Relaxed surfaces of HgZn3S4 (Pmn21)

Miller indices refer to the conventional cell with roughly a = 7.9 Å, b = 6.8 Å, c = 6.5 Å. A slab's termination, or an adsorbate's site, needn't be the most stable one. Unless it was free, the lattice is the bulk crystal's, which may come from another functional.

A (010) slab (4 Hg, 16 S and 12 Zn atoms), relaxed in r2SCAN:
32
Lattice="6.4004 0 0 0 7.7884 0 0 0 25.4557" pbc="T T F"
S 0.55 3.894 6.923
S 0.857 0 7.086
Hg 2.855 3.894 7.587
Zn 2.963 0 7.737
Zn 0.12 1.941 8.122
Zn 0.12 5.847 8.122
S 4.144 1.851 8.326
S 4.144 5.937 8.326
S 0.948 2.064 10.362
S 0.948 5.724 10.362
Zn 3.286 1.95 10.528
Zn 3.286 5.839 10.528
Hg 0.059 0 11.544
Zn 0.087 3.894 11.506
S 4.144 3.894 11.485
S 3.907 0 11.679
S 0.706 3.894 13.776
Zn 3.288 0 13.95
Hg 3.259 3.894 13.912
S 0.944 0 13.971
Zn 0.086 1.944 14.928
Zn 0.086 5.844 14.928
S 4.148 1.83 15.094
S 4.148 5.958 15.094
S 0.944 2.043 17.13
S 0.944 5.746 17.13
Zn 3.32 1.953 17.333
Zn 3.32 5.836 17.333
Zn 6.163 3.894 17.718
Hg 6.056 0 17.869
S 4.057 3.894 18.369
S 3.751 0 18.533

A (010) slab (4 Hg, 16 S and 12 Zn atoms), relaxed in r2SCAN:
32
Lattice="6.4004 0 0 0 7.7884 0 0 0 25.5028" pbc="T T F"
S 0.864 2.09 6.917
S 0.864 5.698 6.917
Zn 2.94 1.977 7.673
Zn 2.94 5.811 7.673
Hg 0.129 0 8.043
Zn 0.111 3.894 8.127
S 4.122 3.894 8.102
S 3.911 0 8.342
S 0.68 3.894 10.434
S 0.916 0 10.604
Zn 3.244 0 10.617
Hg 3.219 3.894 10.593
Zn 0.094 1.936 11.6
Zn 0.094 5.852 11.6
S 4.151 1.828 11.724
S 4.151 5.961 11.724
S 0.951 2.066 13.779
S 0.951 5.722 13.779
Zn 3.294 1.958 13.903
Zn 3.294 5.83 13.903
Hg 0.019 0 14.909
Zn 0.044 3.894 14.886
S 4.116 3.894 14.898
S 3.88 0 15.069
S 0.71 3.894 17.161
S 0.922 0 17.401
Zn 3.311 0 17.376
Hg 3.329 3.894 17.46
Zn 6.14 1.917 17.83
Zn 6.14 5.871 17.83
S 4.064 1.804 18.586
S 4.064 5.984 18.586

A (100) slab (4 Hg, 16 S and 12 Zn atoms), relaxed in r2SCAN with the first 16 atoms held:
32
Lattice="6.4004 0 0 0 6.7392 0 0 0 27.8853" pbc="T T F"
Zn 3.222 1.177 10.964
S 0.887 1.29 10.964
Hg 6.391 5.63 10.964
S 3.843 5.658 10.964
S 4.097 2.312 12.796
Zn 0.033 2.263 12.916
Zn 3.233 4.476 12.907
S 0.897 4.427 13.027
S 0.643 1.081 14.858
Hg 3.191 1.109 14.858
S 4.087 5.449 14.858
Zn 0.022 5.563 14.858
S 0.897 4.427 16.69
Zn 0.033 2.263 16.801
Zn 3.233 4.476 16.81
S 4.097 2.312 16.921
S 0.561 1.21 7.009
S 4.091 5.325 7.009
Hg 2.89 0.663 7.404
Zn 6.174 5.918 7.556
S 0.908 4.434 8.873
Zn 0.007 2.269 9.001
Zn 3.272 4.447 8.997
S 4.069 2.267 9.095
S 0.907 1.278 18.732
S 3.872 5.657 18.737
Zn 3.274 1.202 18.83
Hg 0.051 5.587 18.871
Zn 6.235 2.639 20.235
Zn 3 4.146 20.246
S 4.083 2.235 20.734
S 0.898 4.479 20.975

A (120) slab (8 Hg, 32 S and 24 Zn atoms), relaxed in r2SCAN:
64
Lattice="6.4004 0 0 0 16.9722 0 0 0 25.8969" pbc="T T F"
S 0.895 14.668 7.05
S 4.109 0.028 7.258
S 0.929 4.287 7.633
Zn 3.025 15.069 7.59
Zn 6.249 16.526 7.747
S 3.809 6.823 8.035
Zn 3.015 4.732 8.313
Hg 6.163 6.296 8.385
S 0.586 11.061 8.393
Zn 0.131 13.301 8.768
S 4.156 13.521 8.854
Hg 2.9 11.337 9.009
Zn 3.295 0.897 9.234
S 0.938 0.954 9.21
Zn 0.09 3.115 9.441
S 4.133 3.08 9.443
Zn 3.246 7.621 10.131
S 0.906 7.672 10.244
Zn 0.075 9.878 10.307
S 4.138 9.752 10.508
S 0.952 14.141 10.851
Zn 3.298 14.309 10.909
Hg 0.055 16.511 11.179
S 3.899 16.566 11.157
S 0.693 4.01 11.563
Hg 3.245 4.017 11.705
Zn 0.087 6.274 11.935
S 4.141 6.402 11.925
S 0.952 10.794 12.306
Zn 3.29 10.684 12.484
Zn 0.096 12.932 12.648
S 4.151 12.878 12.552
Zn 3.296 0.466 13.249
S 0.951 0.521 13.345
Zn 0.089 2.714 13.413
S 4.152 2.604 13.591
S 0.94 6.996 13.972
Zn 3.287 7.125 13.961
Hg 0.045 9.381 14.192
S 3.893 9.389 14.334
S 0.699 13.804 14.74
Hg 3.256 13.859 14.718
Zn 0.098 16.061 14.988
S 4.152 16.23 15.046
S 0.938 3.646 15.389
Zn 3.275 3.52 15.59
S 4.107 5.726 15.653
Zn 0.046 5.777 15.766
S 0.933 10.318 16.454
Zn 3.29 10.283 16.456
S 4.138 12.444 16.687
Zn 0.095 12.501 16.662
Hg 6.101 2.061 16.888
S 0.956 16.849 17.042
Zn 3.332 0.098 17.129
S 3.786 2.337 17.503
Hg 2.963 7.102 17.512
Zn 6.215 8.666 17.584
S 0.608 6.575 17.862
Zn 3.049 13.844 18.15
S 4.129 9.112 18.263
Zn 6.225 15.302 18.307
S 0.909 13.37 18.639
S 4.095 15.702 18.847

A (110) slab (4 Hg, 16 S and 12 Zn atoms), relaxed in r2SCAN:
32
Lattice="6.4004 0 0 0 10.2994 0 0 0 23.4623" pbc="T T F"
S 3.794 9.702 7.009
S 0.955 7.119 7.442
Hg 6.105 9.194 7.467
Zn 3.034 7.792 7.918
S 4.103 2.992 8.26
Zn 3.306 0.893 8.738
S 0.937 0.772 8.877
Zn 6.218 2.743 8.882
S 4.151 6.506 9.457
Zn 0.107 6.574 9.529
Zn 3.31 4.335 9.934
S 0.955 4.434 9.915
S 4.164 0.156 10.824
Zn 0.115 10.268 10.932
S 0.709 8.023 11.303
Hg 3.27 8.098 11.267
Hg 0.07 3.666 12.196
S 3.909 3.741 12.159
Zn 3.315 1.496 12.531
S 0.964 1.308 12.638
S 4.155 7.331 13.547
Zn 0.11 7.43 13.528
Zn 3.307 5.191 13.933
S 0.951 5.258 14.005
S 4.137 0.692 14.585
Zn 3.018 9.021 14.581
Zn 0.106 0.572 14.724
S 0.902 8.772 15.203
Zn 6.234 3.972 15.544
Hg 2.905 2.571 15.995
S 4.155 4.645 16.02
S 0.594 2.062 16.454
